Relaxed surfaces of ZrCuH (P4/nmm)

Miller indices refer to the conventional cell with roughly a = 3.2 Å, c = 7.2 Å. A slab's termination, or an adsorbate's site, needn't be the most stable one. Unless it was free, the lattice is the bulk crystal's, which may come from another functional.

A (102) slab (10 Cu, 10 H and 10 Zr atoms), relaxed in r2SCAN:
30
Lattice="3.2003 0 0 0 9.5947 0 0 0 25.7286" pbc="T T F"
H 2.4 9.035 7.387
Zr 2.4 6.979 7.902
Cu 0.8 4.577 7.968
Zr 0.8 0.44 8.363
Cu 2.4 2.687 8.358
H 0.8 7.997 8.694
H 2.4 6.898 9.9
Zr 2.4 4.807 10.179
Cu 0.8 2.494 10.253
Cu 2.4 0.593 10.684
Zr 0.8 7.908 10.812
H 0.8 5.826 11.097
H 2.4 4.781 12.281
Cu 0.8 0.408 12.641
Zr 2.4 2.715 12.556
Cu 2.4 8.107 13.088
Zr 0.8 5.8 13.172
H 0.8 3.734 13.447
H 2.4 2.69 14.632
Zr 2.4 0.607 14.916
Cu 0.8 7.922 15.044
Zr 0.8 3.708 15.55
Cu 2.4 6.021 15.476
H 0.8 1.617 15.828
H 2.4 0.518 17.035
Cu 0.8 5.828 17.371
Zr 2.4 8.075 17.366
Zr 0.8 1.536 17.826
Cu 2.4 3.938 17.76
H 0.8 9.075 18.341

A (111) slab (10 Cu, 10 H and 10 Zr atoms), relaxed in r2SCAN:
30
Lattice="4.5259 0 0 2.2629 7.4975 0 0 0 24.9634" pbc="T T F"
Zr 4.526 1.144 7.672
H 3.337 6.93 8.03
H 5.715 6.93 8.03
Cu 2.263 2.578 8.121
Cu 4.526 3.687 8.488
Zr 2.263 5.28 8.768
Zr 2.263 0.224 9.566
Cu 4.526 1.829 10.219
H 3.388 6.099 10.274
H 5.664 6.099 10.274
Cu 2.263 2.97 10.538
Zr 4.526 4.495 11.026
Zr 2.263 7.094 11.765
Cu 2.263 1.158 12.239
H 3.379 5.449 12.482
H 5.673 5.449 12.482
Cu 4.526 2.241 12.725
Zr 2.263 3.803 13.199
Zr 4.526 6.402 13.937
Cu 4.526 0.429 14.425
Cu 2.263 1.57 14.744
H 3.388 4.798 14.689
H 5.664 4.798 14.689
Zr 4.526 3.175 15.397
Zr 2.263 5.617 16.195
Cu 4.526 7.21 16.475
Cu 4.526 0.822 16.843
H 3.337 3.967 16.933
H 5.715 3.967 16.933
Zr 2.263 2.256 17.291

A (101) slab (10 Cu, 10 H and 10 Zr atoms), relaxed in r2SCAN:
30
Lattice="3.2003 0 0 0 7.8316 0 0 0 28.6096" pbc="T T F"
H 2.4 6.144 7.61
Cu 2.4 1.674 7.683
Zr 0.8 7.402 8.297
Zr 2.4 4.315 8.666
H 0.8 5.53 9.163
Cu 0.8 2.144 9.434
Cu 2.4 0.415 10.447
H 2.4 4.847 10.636
Zr 0.8 6.105 11.226
Zr 2.4 2.976 11.581
H 0.8 4.206 12.128
Cu 0.8 0.816 12.356
Cu 2.4 6.97 13.346
H 2.4 3.579 13.584
Zr 0.8 4.819 14.135
Zr 2.4 1.69 14.474
H 0.8 2.93 15.025
Cu 0.8 7.371 15.264
Cu 2.4 5.693 16.253
H 2.4 2.303 16.482
Zr 0.8 3.533 17.028
Zr 2.4 0.404 17.384
H 0.8 1.662 17.974
Cu 0.8 6.094 18.163
Cu 2.4 4.365 19.176
H 2.4 0.979 19.446
Zr 0.8 2.194 19.944
Zr 2.4 6.938 20.312
Cu 0.8 4.835 20.927
H 0.8 0.365 21

A (112) slab (12 Cu, 12 H and 12 Zr atoms), relaxed in r2SCAN:
36
Lattice="4.5259 0 0 0 8.4602 0 0 0 25.8618" pbc="T T F"
Cu 0 2.689 7.793
Zr 2.263 7.877 8.027
H 1.185 6.135 8.054
H 3.341 6.135 8.054
Zr 2.263 4.378 8.387
Cu 0 0.603 8.956
Cu 2.263 1.799 9.261
Zr 0 6.532 9.746
H 1.148 4.795 10.011
H 3.378 4.795 10.011
Zr 0 3.048 10.291
Cu 2.263 8.037 10.63
Cu 0 0.391 11.441
Zr 2.263 5.403 11.71
H 1.138 3.631 11.979
H 3.388 3.631 11.979
Zr 2.263 1.87 12.228
Cu 0 6.707 12.681
Cu 2.263 7.779 13.18
Zr 0 4.156 13.634
H 1.125 2.394 13.883
H 3.401 2.394 13.883
Zr 0 0.622 14.152
Cu 2.263 5.634 14.421
Cu 0 6.448 15.232
Zr 2.263 2.977 15.571
H 1.115 1.23 15.851
H 3.41 1.23 15.851
Zr 2.263 7.954 16.116
Cu 0 4.226 16.601
Cu 2.263 5.422 16.906
Zr 0 1.648 17.475
Zr 0 6.609 17.835
H 1.078 8.351 17.808
H 3.448 8.351 17.808
Cu 2.263 3.337 18.069

A (110) slab (20 Cu, 20 H and 20 Zr atoms), relaxed in r2SCAN:
60
Lattice="4.5259 0 0 0 14.2958 0 0 0 26.3146" pbc="T T F"
H 1.131 0 7.429
H 3.394 0 7.429
Zr 2.263 1.211 8.519
Zr 0 13.085 8.519
Cu 0 3.005 8.744
Cu 2.263 4.096 8.702
Zr 0 5.776 8.671
Zr 2.263 8.519 8.671
Cu 0 10.2 8.702
Cu 2.263 11.291 8.744
H 1.131 0 9.739
H 3.394 0 9.739
H 1.131 7.148 9.716
H 3.394 7.148 9.716
Zr 0 1.365 10.909
Cu 2.263 2.948 10.884
Cu 0 4.164 10.935
Zr 2.263 5.793 10.874
Zr 0 8.503 10.874
Cu 2.263 10.132 10.935
Cu 0 11.348 10.884
Zr 2.263 12.931 10.909
H 1.131 0 12.03
H 3.394 0 12.03
H 1.131 7.148 12.016
H 3.394 7.148 12.016
Cu 2.263 4.134 13.126
Zr 0 5.801 13.139
Zr 2.263 8.495 13.139
Cu 0 10.162 13.126
Zr 2.263 1.347 13.176
Cu 0 3.014 13.189
Cu 2.263 11.282 13.189
Zr 0 12.948 13.176
H 1.131 0 14.299
H 3.394 0 14.299
H 1.131 7.148 14.285
H 3.394 7.148 14.285
Zr 0 1.355 15.44
Cu 2.263 2.984 15.38
Cu 0 4.2 15.431
Zr 2.263 5.783 15.406
Zr 0 8.513 15.406
Cu 2.263 10.096 15.431
Cu 0 11.312 15.38
Zr 2.263 12.941 15.44
H 1.131 0 16.599
H 3.394 0 16.599
H 1.131 7.148 16.576
H 3.394 7.148 16.576
Zr 2.263 1.371 17.643
Cu 0 3.052 17.613
Cu 2.263 4.143 17.57
Cu 0 10.153 17.57
Cu 2.263 11.244 17.613
Zr 0 12.924 17.643
Zr 0 5.937 17.796
Zr 2.263 8.359 17.796
H 1.131 7.148 18.885
H 3.394 7.148 18.885

A (113) slab (14 Cu, 14 H and 14 Zr atoms), relaxed in r2SCAN with the first 14 atoms held:
42
Lattice="4.5259 0 0 2.2629 9.858 0 0 0 26.2125" pbc="T T F"
Zr 4.526 2.276 11.02
Cu 2.263 5.85 11.293
Cu 2.263 3.465 12.149
Zr 4.526 7.039 12.422
H 3.394 8.807 12.542
H 5.657 8.807 12.542
Zr 2.263 0.718 12.661
Cu 4.526 4.291 12.934
Cu 4.526 1.907 13.79
Zr 2.263 5.48 14.063
H 3.394 7.249 14.182
H 5.657 7.249 14.182
Zr 2.263 9.017 14.302
Cu 2.263 2.733 14.575
H 1.068 3.763 7.53
H 3.457 3.764 7.529
Zr 4.525 1.988 7.785
Zr 4.526 5.53 7.878
Cu 2.263 8.884 8.09
Cu 2.263 6.566 8.898
Zr 2.263 0.27 9.121
H 1.167 2.06 9.326
H 3.359 2.06 9.327
Zr 2.263 3.836 9.253
Cu 4.526 7.474 9.642
Cu 4.526 5.041 10.484
Zr 2.263 8.627 10.76
H 1.146 0.523 10.906
H 3.379 0.523 10.906
Cu 2.263 0.38 15.352
Zr 4.526 3.892 15.798
H 3.39 5.681 15.817
H 5.662 5.681 15.817
Zr 4.526 7.463 15.927
Cu 4.526 1.046 16.412
Zr 2.263 2.338 17.205
Cu 2.263 8.548 17.292
H 1.164 4.039 17.543
H 3.363 4.039 17.544
Zr 2.263 5.791 17.47
Cu 4.526 9.556 17.658
Cu 4.526 7.289 18.429
